Relaxed structures from a DFT study of atomic H adsorbed on Ru(0001) precovered with 1.9 chd per nm²

They can include metastable forms and reference structures, such as a clean host or a free molecule. Learned potentials proposed many of the starting structures, and made any amorphous part.

A slab (C18H25Ru100), relaxed in rev-vdW-DF2 with the first 50 atoms held:
143
Lattice="13.5531 0 0 -6.7765 11.7373 0 0 0 22.5" pbc="T T F"
Ru 0 1.565 6
Ru 2.711 1.565 6
Ru 5.421 1.565 6
Ru 8.132 1.565 6
Ru 10.842 1.565 6
Ru -1.355 3.912 6
Ru 1.355 3.912 6
Ru 4.066 3.912 6
Ru 6.777 3.912 6
Ru 9.487 3.912 6
Ru -2.711 6.26 6
Ru 0 6.26 6
Ru 2.711 6.26 6
Ru 5.421 6.26 6
Ru 8.132 6.26 6
Ru -4.066 8.607 6
Ru -1.355 8.607 6
Ru 1.355 8.607 6
Ru 4.066 8.607 6
Ru 6.776 8.607 6
Ru -5.421 10.955 6
Ru -2.711 10.955 6
Ru 0 10.955 6
Ru 2.711 10.955 6
Ru 5.421 10.955 6
Ru 1.355 0.782 8.138
Ru 4.066 0.782 8.138
Ru 6.777 0.782 8.138
Ru 9.487 0.782 8.138
Ru 12.198 0.782 8.138
Ru 0 3.13 8.138
Ru 2.711 3.13 8.138
Ru 5.421 3.13 8.138
Ru 8.132 3.13 8.138
Ru 10.843 3.13 8.138
Ru -1.355 5.477 8.138
Ru 1.355 5.477 8.138
Ru 4.066 5.477 8.138
Ru 6.777 5.477 8.138
Ru 9.487 5.477 8.138
Ru -2.711 7.825 8.138
Ru 0 7.825 8.138
Ru 2.711 7.825 8.138
Ru 5.421 7.825 8.138
Ru 8.132 7.825 8.138
Ru -4.066 10.172 8.138
Ru -1.355 10.172 8.138
Ru 1.355 10.172 8.138
Ru 4.066 10.172 8.138
Ru 6.777 10.172 8.138
Ru 0.019 1.552 10.287
Ru 2.705 1.559 10.28
Ru 5.432 1.567 10.27
Ru 8.132 1.567 10.251
Ru 10.843 1.572 10.292
Ru -1.351 3.913 10.277
Ru 1.351 3.91 10.257
Ru 4.068 3.914 10.281
Ru 6.781 3.908 10.257
Ru 9.48 3.917 10.261
Ru -2.713 6.254 10.261
Ru 0.002 6.264 10.264
Ru 2.711 6.256 10.284
Ru 5.42 6.265 10.269
Ru 8.132 6.259 10.274
Ru -4.062 8.604 10.278
Ru -1.351 8.612 10.257
Ru 1.359 8.619 10.288
Ru 4.069 8.611 10.26
Ru 6.767 8.62 10.289
Ru -5.422 10.941 10.269
Ru 2.695 10.944 10.29
Ru -2.711 10.953 10.276
Ru -0.005 10.966 10.263
Ru 5.413 10.951 10.252
Ru 4.096 0.836 12.304
Ru 9.491 0.801 12.324
Ru 12.19 0.792 12.323
Ru 0.018 3.122 12.318
Ru 2.73 3.129 12.347
Ru 10.844 3.139 12.328
Ru 5.424 3.154 12.325
Ru 8.115 3.16 12.317
Ru 1.379 5.475 12.343
Ru 6.759 5.468 12.329
Ru 0.037 7.78 12.308
Ru 2.722 7.811 12.334
Ru 5.399 7.801 12.334
Ru 8.081 7.803 12.314
Ru 4.066 10.139 12.32
Ru -1.368 10.151 12.34
Ru 1.406 0.786 12.44
Ru -1.328 5.451 12.392
Ru 4.084 5.487 12.365
Ru 9.441 5.509 12.377
Ru -2.729 7.802 12.362
Ru 1.343 10.133 12.442
Ru -4.007 10.184 12.351
Ru 6.772 0.837 12.476
Ru 6.73 10.149 12.486
H 2.704 4.695 13.444
H 9.684 0.905 14.239
H 12.029 0.949 14.248
C -0.021 10.476 14.33
C -5.002 11.162 14.327
H 10.868 3.46 14.38
C 9.545 6.221 14.447
C -2.892 7.214 14.442
C 6.416 0.152 14.512
C -1.566 6.629 14.47
H -0.85 9.748 14.482
C 7.486 10.178 14.521
H -3.956 10.791 14.458
C 1.527 0.821 14.609
C 7.457 1.127 14.594
C -1.349 5.212 14.57
C 1.326 10.027 14.613
C 6.129 10.621 14.6
H 8.584 6.706 14.704
H -0.711 7.287 14.695
H 5.409 0.396 14.862
H 2.402 1.418 14.889
H 7.16 2.118 14.95
H -0.334 4.927 14.87
H 1.43 8.975 14.905
H 7.765 9.182 14.879
C 12.612 0.32 15.005
C 8.856 0.695 14.999
H -3.018 8.151 15.007
H 5.41 9.881 14.963
C -2.451 4.311 15.098
C 0.291 1.121 15.429
H 0.067 2.201 15.398
H 8.948 4.354 15.404
C 9.8 5.053 15.406
H 3.226 10.637 15.424
C 2.177 10.97 15.435
H 11.875 0.306 15.83
H 9.203 1.359 15.814
H -2.088 3.775 15.996
H 9.877 5.469 16.433
H 0.517 0.874 16.487
H 1.835 10.902 16.49

A slab (C18H25Ru100), relaxed in rev-vdW-DF2 with the first 50 atoms held:
143
Lattice="13.5531 0 0 -6.7765 11.7373 0 0 0 22.5" pbc="T T F"
Ru 0 1.565 6
Ru 2.711 1.565 6
Ru 5.421 1.565 6
Ru 8.132 1.565 6
Ru 10.842 1.565 6
Ru -1.355 3.912 6
Ru 1.355 3.912 6
Ru 4.066 3.912 6
Ru 6.777 3.912 6
Ru 9.487 3.912 6
Ru -2.711 6.26 6
Ru 0 6.26 6
Ru 2.711 6.26 6
Ru 5.421 6.26 6
Ru 8.132 6.26 6
Ru -4.066 8.607 6
Ru -1.355 8.607 6
Ru 1.355 8.607 6
Ru 4.066 8.607 6
Ru 6.776 8.607 6
Ru -5.421 10.955 6
Ru -2.711 10.955 6
Ru 0 10.955 6
Ru 2.711 10.955 6
Ru 5.421 10.955 6
Ru 1.355 0.782 8.138
Ru 4.066 0.782 8.138
Ru 6.777 0.782 8.138
Ru 9.487 0.782 8.138
Ru 12.198 0.782 8.138
Ru 0 3.13 8.138
Ru 2.711 3.13 8.138
Ru 5.421 3.13 8.138
Ru 8.132 3.13 8.138
Ru 10.843 3.13 8.138
Ru -1.355 5.477 8.138
Ru 1.355 5.477 8.138
Ru 4.066 5.477 8.138
Ru 6.777 5.477 8.138
Ru 9.487 5.477 8.138
Ru -2.711 7.825 8.138
Ru 0 7.825 8.138
Ru 2.711 7.825 8.138
Ru 5.421 7.825 8.138
Ru 8.132 7.825 8.138
Ru -4.066 10.172 8.138
Ru -1.355 10.172 8.138
Ru 1.355 10.172 8.138
Ru 4.066 10.172 8.138
Ru 6.777 10.172 8.138
Ru 0.011 1.568 10.243
Ru 5.424 6.267 10.241
Ru -2.709 10.951 10.247
Ru 2.704 1.574 10.262
Ru 5.443 1.564 10.279
Ru 8.133 1.561 10.268
Ru 10.846 1.588 10.28
Ru -1.34 3.915 10.258
Ru 1.349 3.907 10.278
Ru 4.072 3.912 10.289
Ru 6.779 3.902 10.273
Ru 9.497 3.915 10.285
Ru -2.713 6.262 10.273
Ru -0.008 6.266 10.284
Ru 2.712 6.261 10.278
Ru 8.128 6.279 10.282
Ru -4.07 8.607 10.266
Ru -1.352 8.623 10.278
Ru 1.356 8.611 10.284
Ru 4.074 8.601 10.271
Ru 6.765 8.614 10.261
Ru -0.002 10.95 10.258
Ru 5.425 10.947 10.28
Ru -5.418 10.957 10.282
Ru 2.716 10.96 10.287
Ru 1.371 0.776 12.309
Ru 4.045 0.8 12.324
Ru 9.527 0.797 12.313
Ru 12.212 0.751 12.326
Ru 2.745 3.131 12.342
Ru 5.432 3.134 12.326
Ru 8.134 3.146 12.321
Ru 6.776 5.445 12.324
Ru 1.378 5.511 12.342
Ru 4.067 5.471 12.336
Ru 9.458 5.499 12.314
Ru -2.695 7.804 12.317
Ru 0.001 7.788 12.333
Ru 2.673 7.845 12.332
Ru -4.042 10.197 12.302
Ru 4.036 10.181 12.317
Ru 6.814 10.203 12.343
Ru 6.83 0.8 12.44
Ru 10.817 3.168 12.444
Ru -1.381 5.522 12.352
Ru 8.167 7.862 12.449
Ru 1.412 10.174 12.354
Ru 0.041 3.107 12.461
Ru 5.374 7.82 12.463
Ru -1.382 10.148 12.465
H 2.737 4.687 13.434
H 12.252 0.474 14.226
H 3.812 0.95 14.218
H 6.673 5.189 14.228
C 0.383 11.193 14.345
C -1.776 4.113 14.354
C 7.201 8.822 14.359
C -0.378 3.716 14.512
H -2.003 5.19 14.513
C 5.796 8.442 14.509
H 7.446 9.892 14.524
C -0.676 10.202 14.514
H 1.425 10.829 14.495
C 6.891 0.852 14.61
C -0.037 2.332 14.577
C 10.724 3.157 14.616
C 5.437 7.06 14.576
C 8.24 7.848 14.618
C -2.039 10.632 14.566
H 0.333 4.475 14.848
H 5.093 9.208 14.849
H 7.755 1.454 14.915
H 0.975 2.103 14.925
H 9.761 3.583 14.921
H 4.423 6.845 14.926
H -4.345 8.258 14.928
H -0.393 9.206 14.868
H -2.758 9.889 14.927
C 4.421 0.326 14.964
C 12.458 1.319 14.975
C 6.481 6.035 14.978
H 10.331 1.156 15.337
H 5.392 2.224 15.341
C 5.634 1.149 15.4
C 11.121 1.925 15.402
H 8.608 5.85 15.352
C 7.824 6.626 15.408
H 3.672 0.298 15.779
H 12.867 0.697 15.795
H 6.063 5.416 15.794
H 5.842 0.924 16.467
H 11.194 2.215 16.471
H 7.748 6.923 16.475

A slab (C18H25Ru100), relaxed in rev-vdW-DF2 with the first 50 atoms held:
143
Lattice="13.5531 0 0 -6.7765 11.7373 0 0 0 22.5" pbc="T T F"
Ru 0 1.565 6
Ru 2.711 1.565 6
Ru 5.421 1.565 6
Ru 8.132 1.565 6
Ru 10.842 1.565 6
Ru -1.355 3.912 6
Ru 1.355 3.912 6
Ru 4.066 3.912 6
Ru 6.777 3.912 6
Ru 9.487 3.912 6
Ru -2.711 6.26 6
Ru 0 6.26 6
Ru 2.711 6.26 6
Ru 5.421 6.26 6
Ru 8.132 6.26 6
Ru -4.066 8.607 6
Ru -1.355 8.607 6
Ru 1.355 8.607 6
Ru 4.066 8.607 6
Ru 6.776 8.607 6
Ru -5.421 10.955 6
Ru -2.711 10.955 6
Ru 0 10.955 6
Ru 2.711 10.955 6
Ru 5.421 10.955 6
Ru 1.355 0.782 8.138
Ru 4.066 0.782 8.138
Ru 6.777 0.782 8.138
Ru 9.487 0.782 8.138
Ru 12.198 0.782 8.138
Ru 0 3.13 8.138
Ru 2.711 3.13 8.138
Ru 5.421 3.13 8.138
Ru 8.132 3.13 8.138
Ru 10.843 3.13 8.138
Ru -1.355 5.477 8.138
Ru 1.355 5.477 8.138
Ru 4.066 5.477 8.138
Ru 6.777 5.477 8.138
Ru 9.487 5.477 8.138
Ru -2.711 7.825 8.138
Ru 0 7.825 8.138
Ru 2.711 7.825 8.138
Ru 5.421 7.825 8.138
Ru 8.132 7.825 8.138
Ru -4.066 10.172 8.138
Ru -1.355 10.172 8.138
Ru 1.355 10.172 8.138
Ru 4.066 10.172 8.138
Ru 6.777 10.172 8.138
Ru -1.348 3.912 10.244
Ru -4.07 8.601 10.246
Ru 1.35 8.613 10.244
Ru -0.008 1.571 10.28
Ru 2.714 1.561 10.28
Ru 5.415 1.571 10.258
Ru 8.129 1.572 10.279
Ru 10.837 1.57 10.277
Ru 1.35 3.92 10.279
Ru 4.075 3.915 10.257
Ru 6.772 3.904 10.255
Ru 9.48 3.911 10.264
Ru -2.709 6.254 10.282
Ru 0.004 6.264 10.282
Ru 2.715 6.255 10.266
Ru 5.416 6.258 10.28
Ru 8.14 6.262 10.278
Ru -1.363 8.609 10.283
Ru 4.066 8.595 10.27
Ru 6.786 8.614 10.284
Ru -0.005 10.947 10.277
Ru 2.712 10.945 10.29
Ru -5.415 10.959 10.274
Ru -2.709 10.961 10.265
Ru 5.421 10.955 10.292
Ru 9.461 0.735 12.342
Ru 1.314 0.817 12.326
Ru 6.769 0.778 12.33
Ru -0.018 3.104 12.324
Ru 2.712 3.135 12.33
Ru 5.424 3.129 12.325
Ru -1.355 5.497 12.32
Ru 6.782 5.472 12.329
Ru -2.687 7.813 12.32
Ru -0.021 7.812 12.319
Ru 5.479 7.84 12.325
Ru 8.115 7.853 12.325
Ru 1.376 10.16 12.323
Ru 6.779 10.177 12.341
Ru 4.016 0.802 12.382
Ru 12.212 0.772 12.362
Ru 8.139 3.079 12.381
Ru 10.827 3.13 12.37
Ru 1.333 5.455 12.401
Ru 4.11 5.509 12.379
Ru 9.48 5.509 12.398
Ru 2.727 7.817 12.373
Ru -4.067 10.191 12.375
Ru -1.326 10.163 12.399
Ru 4.083 10.157 12.361
H 4.071 11.707 13.437
H 6.538 0.623 14.364
C 10.195 3.303 14.446
H 2.696 3.421 14.359
H 7.045 5.349 14.363
C 2.908 7.17 14.448
C -3.588 10.661 14.448
C 3.487 0.384 14.461
C 8.782 2.827 14.456
C 10.351 4.741 14.492
C 4.021 6.178 14.458
C 1.581 6.592 14.492
C -2.422 9.803 14.49
C 1.36 5.178 14.578
C 9.232 5.633 14.578
C -1.088 10.323 14.577
H 2.582 0.962 14.722
H 8.736 1.754 14.717
H -2.202 5.145 14.711
H 4.976 6.67 14.718
H 0.734 7.259 14.715
H -2.574 8.736 14.714
H 0.348 4.885 14.882
H 9.479 6.659 14.877
H -0.326 9.594 14.878
H 10.959 2.709 14.97
H 3.043 8.123 14.98
H -4.481 10.297 14.979
C 2.463 4.264 15.085
C 7.893 5.13 15.087
C -0.852 11.733 15.087
C 4.634 0.75 15.406
H 4.816 1.836 15.399
H 6.856 3.247 15.39
C 7.888 3.634 15.401
H 4.611 4.299 15.394
C 3.763 5.002 15.403
H 2.1 3.708 15.969
H 7.593 5.719 15.974
H -0.19 11.697 15.973
H 4.324 0.48 16.438
H 8.274 3.498 16.433
H 3.686 5.404 16.435

A slab (C18H25Ru100), relaxed in rev-vdW-DF2 with the first 50 atoms held:
143
Lattice="13.5531 0 0 -6.7765 11.7373 0 0 0 22.5" pbc="T T F"
Ru 0 1.565 6
Ru 2.711 1.565 6
Ru 5.421 1.565 6
Ru 8.132 1.565 6
Ru 10.842 1.565 6
Ru -1.355 3.912 6
Ru 1.355 3.912 6
Ru 4.066 3.912 6
Ru 6.777 3.912 6
Ru 9.487 3.912 6
Ru -2.711 6.26 6
Ru 0 6.26 6
Ru 2.711 6.26 6
Ru 5.421 6.26 6
Ru 8.132 6.26 6
Ru -4.066 8.607 6
Ru -1.355 8.607 6
Ru 1.355 8.607 6
Ru 4.066 8.607 6
Ru 6.776 8.607 6
Ru -5.421 10.955 6
Ru -2.711 10.955 6
Ru 0 10.955 6
Ru 2.711 10.955 6
Ru 5.421 10.955 6
Ru 1.355 0.782 8.138
Ru 4.066 0.782 8.138
Ru 6.777 0.782 8.138
Ru 9.487 0.782 8.138
Ru 12.198 0.782 8.138
Ru 0 3.13 8.138
Ru 2.711 3.13 8.138
Ru 5.421 3.13 8.138
Ru 8.132 3.13 8.138
Ru 10.843 3.13 8.138
Ru -1.355 5.477 8.138
Ru 1.355 5.477 8.138
Ru 4.066 5.477 8.138
Ru 6.777 5.477 8.138
Ru 9.487 5.477 8.138
Ru -2.711 7.825 8.138
Ru 0 7.825 8.138
Ru 2.711 7.825 8.138
Ru 5.421 7.825 8.138
Ru 8.132 7.825 8.138
Ru -4.066 10.172 8.138
Ru -1.355 10.172 8.138
Ru 1.355 10.172 8.138
Ru 4.066 10.172 8.138
Ru 6.777 10.172 8.138
Ru 6.773 3.91 10.241
Ru 0.005 1.564 10.252
Ru 2.707 1.56 10.277
Ru 5.433 1.556 10.287
Ru 8.136 1.563 10.258
Ru 10.832 1.561 10.283
Ru -1.354 3.917 10.287
Ru 1.353 3.906 10.263
Ru 4.056 3.908 10.275
Ru 9.483 3.905 10.277
Ru -2.716 6.262 10.256
Ru -0.013 6.25 10.275
Ru 2.708 6.254 10.281
Ru 5.422 6.254 10.285
Ru 8.133 6.25 10.272
Ru -4.055 8.606 10.277
Ru -1.353 8.607 10.252
Ru 1.361 8.606 10.271
Ru 4.069 8.601 10.27
Ru 6.781 8.616 10.281
Ru 2.713 10.947 10.28
Ru 5.437 10.94 10.273
Ru -5.415 10.959 10.263
Ru -2.709 10.954 10.269
Ru -0.003 10.958 10.281
Ru 9.498 0.731 12.347
Ru 4.075 0.789 12.32
Ru 12.179 0.797 12.323
Ru 0.016 3.124 12.32
Ru 2.702 3.147 12.328
Ru 5.4 3.139 12.33
Ru 10.861 3.1 12.302
Ru 1.371 5.449 12.323
Ru 6.797 5.491 12.315
Ru 9.488 5.469 12.333
Ru 0.021 7.837 12.325
Ru 8.112 7.776 12.301
Ru 1.382 10.127 12.314
Ru -4.055 10.163 12.337
Ru -1.379 10.172 12.317
Ru 4.043 10.159 12.322
Ru 6.79 0.726 12.447
Ru 4.044 5.469 12.354
Ru 2.723 7.828 12.354
Ru 5.435 7.791 12.351
Ru 6.784 10.123 12.44
Ru 1.366 0.821 12.479
Ru 8.14 3.154 12.457
Ru -1.367 5.422 12.451
Ru -2.708 7.851 12.469
H 4.062 7.036 13.447
H 11.931 0.914 14.223
H 5.149 3.329 14.204
H 0.325 7.973 14.194
C -5.464 10.465 14.347
C 8.079 1.095 14.356
C -2.62 5.762 14.368
C 1.656 0.138 14.526
H 8.896 0.358 14.517
C 8.433 2.506 14.512
H 10.115 5.036 14.54
C -2.968 7.176 14.524
H -4.638 9.736 14.496
C 6.724 0.659 14.615
C 0.615 1.115 14.588
C 7.399 3.492 14.557
C -1.264 5.324 14.615
C -1.929 8.158 14.567
C 6.739 10.014 14.605
H 2.659 0.377 14.889
H 0.909 2.106 14.947
H 9.437 2.736 14.883
C 5.992 3.082 14.948
H -1.149 4.277 14.918
H 7.693 4.487 14.908
H -3.966 7.411 14.905
C -0.517 7.74 14.944
H 6.632 8.961 14.893
H -2.22 9.148 14.934
H -0.16 11.351 14.929
C 12.764 0.684 14.977
H 4.792 1.32 15.323
H 0.678 5.971 15.308
H 4.808 10.638 15.338
C 5.851 1.624 15.388
C -0.378 6.281 15.384
C 5.863 10.957 15.4
H 12.415 1.343 15.795
H 5.652 3.754 15.758
H -0.166 8.41 15.75
H 6.135 1.556 16.459
H -0.656 6.214 16.456
H 6.159 10.877 16.467
